Relaxed structures: monolayer GeS on Al(100)

The learned potential PET-MAD placed the sheet on the contact. DFT then relaxed the sheet and the contact's outer planes.

The sheet on a slab of the contact (Al40Ge8S8), relaxed in r2SCAN+rVV10:
56
Lattice="3.5325 4.6067 0 -10.5975 4.6067 0 0 0 27.4351" pbc="T T F"
Al 0 0 6.978
Al -2.208 1.727 6.978
Al 1.766 2.303 6.978
Al -4.416 3.455 6.978
Al -0.442 4.031 6.978
Al -6.623 5.183 6.978
Al -2.649 5.758 6.978
Al -4.857 7.486 6.978
Al -0.221 2.015 8.993
Al -6.403 3.167 8.993
Al -2.429 3.743 8.993
Al 1.546 4.319 8.993
Al -8.61 4.895 8.993
Al -4.636 5.471 8.993
Al -0.662 6.046 8.993
Al -6.844 7.198 8.993
Al 0 0 11.016
Al -2.208 1.727 11.016
Al 1.766 2.303 11.016
Al -4.416 3.455 11.016
Al -0.442 4.031 11.016
Al -6.623 5.183 11.016
Al -2.649 5.758 11.016
Al -4.857 7.486 11.016
Al -0.221 2.015 13.04
Al -6.403 3.167 13.04
Al -2.429 3.743 13.04
Al 1.546 4.319 13.04
Al -8.61 4.895 13.04
Al -4.636 5.471 13.04
Al -0.662 6.046 13.04
Al -6.844 7.198 13.04
Al -4.388 3.546 15.006
Al -0.451 4.054 15.028
Al -6.625 5.204 15.043
Al -4.863 7.479 14.987
Al -2.21 1.728 15.075
Al 3.465 4.529 15.075
Al -2.611 5.845 15.076
Al -8.885 6.808 15.056
Ge -7.57 3.543 17.672
Ge -4.063 3.533 17.762
Ge -0.478 3.594 17.783
Ge -7.492 8.208 17.798
S -2.239 1.934 17.989
S 1.305 1.998 18.023
S -2.285 6.48 17.994
S -5.806 6.536 18.106
S -7.572 4.317 20.134
S -4.05 4.281 20.146
S -0.497 4.329 20.135
S 3.051 4.344 20.143
Ge -2.259 1.32 20.398
Ge -9.292 5.918 20.428
Ge -2.304 5.896 20.39
Ge -5.812 5.886 20.466

The sheet on a slab of the contact (Al48Ge8S8), relaxed in r2SCAN+rVV10:
64
Lattice="3.5325 4.6067 0 -10.5975 4.6067 0 0 0 29.412" pbc="T T F"
Al -0.221 2.015 7.026
Al -6.403 3.167 7.026
Al -2.429 3.743 7.026
Al 1.546 4.319 7.026
Al -8.61 4.895 7.026
Al -4.636 5.471 7.026
Al -0.662 6.046 7.026
Al -6.844 7.198 7.026
Al 0 0 9.027
Al -2.208 1.727 9.027
Al 1.766 2.303 9.027
Al -4.416 3.455 9.027
Al -0.442 4.031 9.027
Al -6.623 5.183 9.027
Al -2.649 5.758 9.027
Al -4.857 7.486 9.027
Al -0.221 2.015 11.019
Al -6.403 3.167 11.019
Al -2.429 3.743 11.019
Al 1.546 4.319 11.019
Al -8.61 4.895 11.019
Al -4.636 5.471 11.019
Al -0.662 6.046 11.019
Al -6.844 7.198 11.019
Al 0 0 13.001
Al -2.208 1.727 13.001
Al 1.766 2.303 13.001
Al -4.416 3.455 13.001
Al -0.442 4.031 13.001
Al -6.623 5.183 13.001
Al -2.649 5.758 13.001
Al -4.857 7.486 13.001
Al -0.221 2.015 14.989
Al -6.403 3.167 14.989
Al -2.429 3.743 14.989
Al 1.546 4.319 14.989
Al -8.61 4.895 14.989
Al -4.636 5.471 14.989
Al -0.662 6.046 14.989
Al -6.844 7.198 14.989
Al -2.215 1.727 16.925
Al 1.794 2.38 16.942
Al 0.035 0.074 17
Al -4.478 3.394 17.007
Al -0.446 4.047 16.968
Al -6.627 5.186 17.011
Al -2.704 5.677 16.985
Al -4.864 7.513 16.969
Ge -1.403 2.443 19.674
Ge -8.493 7.03 19.722
Ge -4.912 7.082 19.748
Ge -4.869 2.483 19.759
S 0.347 0.771 19.97
S -6.677 5.426 19.953
S -3.13 5.479 19.988
S 0.362 5.424 20.061
S -4.914 3.224 22.106
S -1.403 3.197 22.107
S 2.122 3.166 22.109
S -4.926 7.815 22.105
Ge -10.26 4.778 22.361
Ge -6.692 4.808 22.36
Ge -3.132 4.802 22.388
Ge 0.362 4.771 22.423
